Relaxed structures: F-43m CdS(111)A on F-43m GaAs(111)B

4 cells of CdS(111)A on 4 of GaAs(111)B, with [01-1] along [10-1]; the film is strained by −3.6% and −3.6% in the plane and +3.4% along its normal. The learned potential PET-MAD placed the film on the substrate, for up to three pairs of terminations. DFT then relaxed up to 6 Å on each side of the interface, with the rest of the substrate held and the rest of the film rigid, and the same atoms of each slab alone.

The interface (28 As, 28 Cd, 28 Ga and 28 S atoms), relaxed in r2SCAN+rVV10:
112
Lattice="7.9899 0 0 -3.9949 6.9194 0 0 0 60.48" pbc="T T F"
Ga 3.992 2.481 7.588
Ga -2.154 5.673 7.588
Ga 2.153 5.671 7.584
As -0.003 0.291 7.672
As -1.746 3.308 7.67
As 1.741 3.31 7.669
As 0 6.915 7.732
Ga 0.002 0.004 10.153
Ga -1.991 3.454 10.153
Ga 1.993 3.455 10.15
Ga 0.003 6.918 10.227
As 1.993 1.155 11.017
As 6.001 1.155 11.018
As 0.002 4.604 11.017
As 3.996 4.611 11.007
Ga 1.998 1.153 13.454
Ga 5.992 1.153 13.454
Ga 0 4.613 13.454
Ga 3.995 4.613 13.454
As 0 2.307 14.27
As 3.995 2.307 14.27
As -1.998 5.766 14.27
As 1.998 5.766 14.27
Ga 0 2.307 16.716
Ga 3.995 2.307 16.716
Ga -1.998 5.766 16.716
Ga 1.998 5.766 16.716
As 0 0 17.532
As 3.995 0 17.532
As -1.997 3.46 17.532
As 1.997 3.46 17.532
Ga 0 0 19.978
Ga 3.995 0 19.978
Ga -1.997 3.46 19.978
Ga 1.997 3.46 19.978
As 1.998 1.153 20.793
As 5.992 1.153 20.793
As 0 4.613 20.793
As 3.995 4.613 20.793
Ga 1.998 1.153 23.24
Ga 5.992 1.153 23.24
Ga 0 4.613 23.24
Ga 3.995 4.613 23.24
As -1.998 5.766 24.031
As 0.011 2.312 24.062
As 3.983 2.313 24.063
As 1.997 5.753 24.062
Ga -0.014 2.3 26.514
Ga 3.999 2.301 26.515
Ga -2 5.764 26.464
Ga 1.993 5.775 26.514
As -2.002 3.47 27.287
As -3.989 6.911 27.281
As -0.014 6.913 27.286
As 1.993 3.457 27.418
Cd 4.025 0.015 29.846
Cd 7.938 0.017 29.84
Cd 5.983 3.408 29.846
Ga 1.992 3.451 29.89
S 1.989 1.3 30.812
S 0.131 4.524 30.812
S 3.851 4.526 30.812
S 5.985 1.145 30.958
Cd 5.974 1.124 33.445
Cd 1.98 1.154 33.354
Cd 0.008 4.57 33.354
Cd 3.957 4.572 33.354
S -2.011 5.738 34.284
S -0.006 2.283 34.361
S 3.968 2.284 34.361
S 1.983 5.724 34.361
Cd -0.025 2.272 36.866
Cd 3.97 2.272 36.866
Cd -2.022 5.731 36.866
Cd 1.973 5.731 36.866
S 1.973 3.425 37.849
S 5.968 3.425 37.849
S -0.025 6.884 37.849
S 3.97 6.884 37.849
Cd 1.973 3.425 40.365
Cd 5.968 3.425 40.365
Cd -0.025 6.885 40.365
Cd 3.97 6.885 40.365
S 1.973 1.118 41.348
S 5.968 1.118 41.348
S -0.025 4.578 41.348
S 3.97 4.578 41.348
Cd 1.973 1.118 43.865
Cd 5.968 1.118 43.865
Cd -0.025 4.578 43.865
Cd 3.97 4.578 43.865
S -0.025 2.271 44.848
S 3.97 2.271 44.848
S -2.022 5.731 44.848
S 1.973 5.731 44.848
Cd -0.025 2.272 47.365
Cd 3.97 2.272 47.365
Cd -2.022 5.731 47.365
Cd 1.973 5.731 47.365
S 1.965 3.425 48.308
S 5.969 3.43 48.291
S -0.03 6.88 48.291
S 3.975 6.881 48.447
Cd -1.889 3.536 50.774
Cd 1.806 3.497 50.812
Cd -0.032 6.697 50.792
Cd 4.002 6.881 51.033
S 5.923 1.146 51.799
S 3.958 4.5 51.842
S 2.039 1.154 51.874
S -0.049 4.569 52.003
Cd 4.004 2.261 52.898

The strained slab of F-43m CdS(111)A alone (28 Cd and 28 S atoms), relaxed in r2SCAN+rVV10:
56
Lattice="7.9899 0 0 -3.9949 6.9194 0 0 0 35.84" pbc="T T F"
Cd -2.003 3.615 6.806
Cd -3.847 6.797 6.807
Cd -0.17 6.784 6.809
S 1.989 1.425 6.937
S 0.274 4.412 6.933
S 3.719 4.429 6.926
S 5.981 1.12 6.993
Cd 1.981 1.143 9.466
Cd 0.015 4.552 9.462
Cd 3.943 4.552 9.457
Cd 5.975 1.112 9.552
S -2.015 5.718 10.42
S -0.011 2.264 10.483
S 3.975 2.266 10.483
S 1.982 5.719 10.482
Cd -0.028 2.252 12.988
Cd 3.967 2.252 12.988
Cd -2.025 5.712 12.988
Cd 1.97 5.712 12.988
S 1.969 3.405 13.971
S 5.964 3.405 13.971
S -0.028 6.865 13.971
S 3.967 6.865 13.971
Cd 1.97 3.405 16.488
Cd 5.965 3.405 16.488
Cd -0.028 6.865 16.488
Cd 3.967 6.865 16.488
S 1.969 1.099 17.471
S 5.964 1.099 17.471
S -0.028 4.558 17.471
S 3.967 4.558 17.471
Cd 1.97 1.099 19.988
Cd 5.965 1.099 19.988
Cd -0.028 4.558 19.988
Cd 3.967 4.558 19.988
S -0.028 2.252 20.971
S 3.967 2.252 20.971
S -2.026 5.711 20.971
S 1.969 5.711 20.971
Cd -0.028 2.252 23.487
Cd 3.967 2.252 23.487
Cd -2.025 5.712 23.487
Cd 1.97 5.712 23.487
S 1.962 3.406 24.43
S 5.966 3.41 24.414
S -0.033 6.86 24.414
S 3.972 6.861 24.569
Cd -1.893 3.517 26.896
Cd 1.802 3.477 26.934
Cd -0.035 6.677 26.914
Cd 3.999 6.861 27.156
S 5.92 1.126 27.922
S 2.036 1.135 27.997
S 3.955 4.48 27.964
S -0.053 4.549 28.126
Cd 4 2.241 29.02

The interface (28 As, 28 Cd, 28 Ga and 28 S atoms), relaxed in r2SCAN+rVV10:
112
Lattice="7.9899 0 0 -3.9949 6.9194 0 0 0 60.48" pbc="T T F"
As -2.003 5.761 6.8
Ga -2.003 3.704 8.359
Ga -3.782 6.794 8.367
Ga -0.223 6.79 8.369
As 5.984 1.148 8.887
Ga 1.994 3.463 9.242
As 1.994 1.129 9.507
As -0.03 4.619 9.507
As 4.017 4.624 9.51
Ga 5.992 1.155 11.604
Ga 1.997 1.166 11.928
Ga 0.011 4.606 11.928
Ga 3.985 4.607 11.932
As 0 2.307 12.663
As 3.995 2.307 12.663
As -1.998 5.766 12.663
As 1.998 5.766 12.663
Ga 0 2.307 15.109
Ga 3.995 2.307 15.109
Ga -1.998 5.766 15.109
Ga 1.998 5.766 15.109
As 0 0 15.925
As 3.995 0 15.925
As -1.997 3.46 15.925
As 1.997 3.46 15.925
Ga 0 0 18.371
Ga 3.995 0 18.371
Ga -1.997 3.46 18.371
Ga 1.997 3.46 18.371
As 1.998 1.153 19.186
As 5.992 1.153 19.186
As 0 4.613 19.186
As 3.995 4.613 19.186
Ga 1.998 1.153 21.633
Ga 5.992 1.153 21.633
Ga 0 4.613 21.633
Ga 3.995 4.613 21.633
As 0 2.307 22.448
As 3.995 2.307 22.448
As -1.998 5.766 22.448
As 1.998 5.766 22.448
Ga -0.007 2.301 24.889
Ga 3.987 2.31 24.913
Ga -2.009 5.772 24.89
Ga 1.998 5.773 24.889
As 7.984 0.003 25.699
As -1.989 3.47 25.711
As 1.974 3.472 25.71
As -0.006 6.906 25.71
Ga 7.979 0.005 28.141
Ga 3.983 0.06 28.155
Ga 2.03 3.44 28.155
Ga 5.934 3.438 28.156
S -0.009 4.617 28.923
As 1.96 1.147 29.017
As 6.006 1.144 29.018
As 3.981 4.646 29.017
Cd 1.985 1.164 31.634
Cd 5.959 1.163 31.634
Cd -0.023 4.617 31.605
Cd 3.971 4.605 31.633
S -0.022 2.322 32.596
S 3.974 2.309 32.638
S -2.009 5.763 32.594
S 1.965 5.763 32.596
Cd -0.04 2.31 35.127
Cd 3.954 2.306 35.148
Cd -2.034 5.764 35.126
Cd 1.954 5.764 35.127
S 1.959 3.459 36.095
S 5.954 3.459 36.095
S -0.038 6.918 36.095
S 3.957 6.918 36.095
Cd 1.959 3.459 38.611
Cd 5.954 3.459 38.611
Cd -0.038 6.919 38.611
Cd 3.957 6.919 38.611
S 1.959 1.152 39.595
S 5.954 1.152 39.595
S -0.038 4.612 39.595
S 3.957 4.612 39.595
Cd 1.959 1.152 42.111
Cd 5.954 1.152 42.111
Cd -0.038 4.612 42.111
Cd 3.957 4.612 42.111
S -0.038 2.305 43.094
S 3.957 2.305 43.094
S -2.036 5.765 43.094
S 1.959 5.765 43.094
Cd -0.038 2.306 45.611
Cd 3.957 2.306 45.611
Cd -2.035 5.765 45.611
Cd 1.959 5.765 45.611
S 1.959 3.459 46.594
S 5.954 3.459 46.594
S -0.038 6.918 46.594
S 3.957 6.918 46.594
Cd 3.967 0.005 49.109
Cd 7.94 0.002 49.109
Cd 5.954 3.445 49.11
Cd 1.957 3.46 49.113
S 5.955 1.151 50.049
S 1.958 1.136 50.093
S -0.054 4.621 50.099
S 3.969 4.618 50.098
Cd 5.953 1.148 52.589
Cd 1.96 1.529 52.578
Cd 0.286 4.412 52.585
Cd 3.622 4.417 52.585
S -0.085 2.267 53.672
S 4.004 2.272 53.674
S 1.952 5.816 53.672

The strained slab of F-43m CdS(111)A alone (28 Cd and 28 S atoms), relaxed in r2SCAN+rVV10:
56
Lattice="7.9899 0 0 -3.9949 6.9194 0 0 0 38.4" pbc="T T F"
S 5.957 3.47 7.291
Cd 5.955 1.371 8.803
Cd -0.216 4.511 8.818
Cd 4.146 4.516 8.818
S 1.962 5.774 9.514
Cd 1.96 1.169 9.906
S -0.104 2.346 10.158
S 4.024 2.348 10.155
S -2.029 5.711 10.153
Cd 1.952 5.761 12.304
Cd -0.053 2.304 12.639
Cd 3.962 2.304 12.636
Cd -2.042 5.747 12.633
S 1.954 3.453 13.53
S 5.949 3.453 13.53
S -0.044 6.913 13.53
S 3.951 6.913 13.53
Cd 1.954 3.453 16.046
Cd 5.949 3.453 16.046
Cd -0.044 6.913 16.046
Cd 3.951 6.913 16.046
S 1.954 1.147 17.029
S 5.949 1.147 17.029
S -0.044 4.606 17.029
S 3.951 4.606 17.029
Cd 1.954 1.147 19.546
Cd 5.949 1.147 19.546
Cd -0.044 4.607 19.546
Cd 3.951 4.607 19.546
S -0.044 2.3 20.529
S 3.951 2.3 20.529
S -2.041 5.76 20.529
S 1.954 5.76 20.529
Cd -0.044 2.3 23.046
Cd 3.951 2.3 23.046
Cd -2.041 5.76 23.046
Cd 1.954 5.76 23.046
S 1.954 3.453 24.029
S 5.949 3.453 24.029
S -0.044 6.913 24.029
S 3.951 6.913 24.029
Cd 3.962 0 26.544
Cd 5.948 3.44 26.545
Cd 1.952 3.455 26.548
Cd 3.94 6.916 26.544
S 1.953 1.131 27.527
S 5.949 1.145 27.484
S -0.059 4.615 27.534
S 3.964 4.612 27.533
Cd 5.947 1.143 30.023
Cd 1.955 1.524 30.013
Cd 0.28 4.407 30.02
Cd 3.616 4.411 30.02
S -0.09 2.262 31.107
S 3.999 2.266 31.109
S 1.947 5.811 31.107

The interface (28 As, 28 Cd, 28 Ga and 28 S atoms), relaxed in r2SCAN+rVV10:
112
Lattice="7.9899 0 0 -3.9949 6.9194 0 0 0 60.48" pbc="T T F"
Ga 3.992 2.481 7.629
Ga -2.154 5.673 7.629
Ga 2.153 5.671 7.625
As -0.003 0.291 7.713
As -1.746 3.308 7.711
As 1.741 3.31 7.71
As 0 6.915 7.773
Ga 0.002 0.004 10.194
Ga -1.991 3.454 10.194
Ga 1.993 3.455 10.191
Ga 0.003 6.918 10.269
As 3.996 4.611 11.048
As 1.993 1.155 11.058
As 6.001 1.155 11.059
As 0.002 4.604 11.058
Ga 1.998 1.153 13.495
Ga 5.992 1.153 13.495
Ga 0 4.613 13.495
Ga 3.995 4.613 13.495
As 0 2.307 14.311
As 3.995 2.307 14.311
As -1.998 5.766 14.311
As 1.998 5.766 14.311
Ga 0 2.307 16.757
Ga 3.995 2.307 16.757
Ga -1.998 5.766 16.757
Ga 1.998 5.766 16.757
As 0 0 17.573
As 3.995 0 17.573
As -1.997 3.46 17.573
As 1.997 3.46 17.573
Ga 0 0 20.019
Ga 3.995 0 20.019
Ga -1.997 3.46 20.019
Ga 1.997 3.46 20.019
As 1.998 1.153 20.834
As 5.992 1.153 20.834
As 0 4.613 20.834
As 3.995 4.613 20.834
Ga 1.998 1.153 23.281
Ga 5.992 1.153 23.281
Ga 0 4.613 23.281
Ga 3.995 4.613 23.281
As 3.989 2.282 24.007
As 0.001 2.295 24.147
As -1.994 5.793 24.103
As 1.999 5.782 24.121
Ga 3.948 2.253 26.399
Ga 0.13 2.215 26.643
Ga 2.071 5.83 26.589
Ga -1.972 5.895 26.559
As -1.978 3.471 27.011
As 2.052 3.514 27.36
As -3.958 6.887 27.637
As 0.053 6.903 27.583
S 5.364 3.772 29.132
Ga 3.35 2.469 29.256
Cd 4.029 6.312 30.327
Cd -0.03 6.581 30.369
Cd 6.067 2.874 31.428
Cd 1.961 2.642 31.452
S 6.04 0.43 31.675
S 1.936 0.199 31.847
S 0.11 4.226 31.791
S 3.944 4.163 31.945
Cd 6.007 0.441 34.254
Cd 0.017 3.96 34.321
Cd 2.007 0.451 34.357
Cd 4.008 3.951 34.415
S 0.015 1.626 35.309
S 4.01 1.626 35.309
S -1.982 5.086 35.309
S 2.013 5.086 35.309
Cd 0.015 1.626 37.826
Cd 4.01 1.626 37.826
Cd -1.982 5.086 37.826
Cd 2.013 5.086 37.826
S 2.013 2.779 38.809
S 6.008 2.779 38.809
S 0.015 6.239 38.809
S 4.01 6.239 38.809
Cd 2.013 2.78 41.325
Cd 6.008 2.78 41.325
Cd 0.015 6.239 41.325
Cd 4.01 6.239 41.325
S 2.013 0.473 42.308
S 6.008 0.473 42.308
S 0.015 3.933 42.308
S 4.01 3.933 42.308
Cd 2.013 0.473 44.825
Cd 6.008 0.473 44.825
Cd 0.015 3.933 44.825
Cd 4.01 3.933 44.825
S 0.015 1.626 45.808
S 4.01 1.626 45.808
S -1.982 5.086 45.808
S 2.013 5.086 45.808
Cd 0.013 1.628 48.328
Cd 4.01 1.613 48.324
Cd -1.972 5.092 48.324
Cd 2.001 5.089 48.323
S 2.025 2.785 49.312
S 5.992 2.788 49.314
S 0.016 6.238 49.264
S 4.009 6.223 49.307
Cd 1.678 2.584 51.799
Cd 6.332 2.58 51.799
Cd 0.014 6.235 51.803
Cd 4.011 6.616 51.792
S 2.06 0.439 52.888
S 5.961 0.435 52.886
S 0.008 3.984 52.886
